Relaxed structures from a DFT study of the 180° domain wall on (11-20) in wurtzite ZnS

They can include metastable forms and reference structures, such as a clean host or a free molecule. Learned potentials proposed many of the starting structures, and made any amorphous part.

The unit cell (ZnS), relaxed in r2SCAN+rVV10:
{"group": "P6_3mc", "cell": {"a": 3.791, "c": 6.226}, "sites": [["S", "2b", "1/3", "2/3", 0.437], ["Zn", "2b", "1/3", "2/3", 0.063]]}

The unit cell (ZnS), relaxed in LDA:
{"group": "P6_3mc", "cell": {"a": 3.738, "c": 6.144}, "sites": [["S", "2b", "1/3", "2/3", 0.4369], ["Zn", "2b", "1/3", "2/3", 0.0631]]}

The unit cell (ZnS), relaxed in HSE06:
{"group": "P6_3mc", "cell": {"a": 3.834, "c": 6.278}, "sites": [["S", "2b", "1/3", "2/3", 0.4374], ["Zn", "2b", "1/3", "2/3", 0.0626]]}

The unit cell (ZnS), relaxed in r2SCAN:
{"group": "P6_3mc", "cell": {"a": 3.807, "c": 6.247}, "sites": [["S", "2b", "1/3", "2/3", 0.4371], ["Zn", "2b", "1/3", "2/3", 0.0629]]}

The unit cell (ZnS), relaxed in PBEsol:
{"group": "P6_3mc", "cell": {"a": 3.782, "c": 6.208}, "sites": [["S", "2b", "1/3", "2/3", 0.4371], ["Zn", "2b", "1/3", "2/3", 0.0629]]}
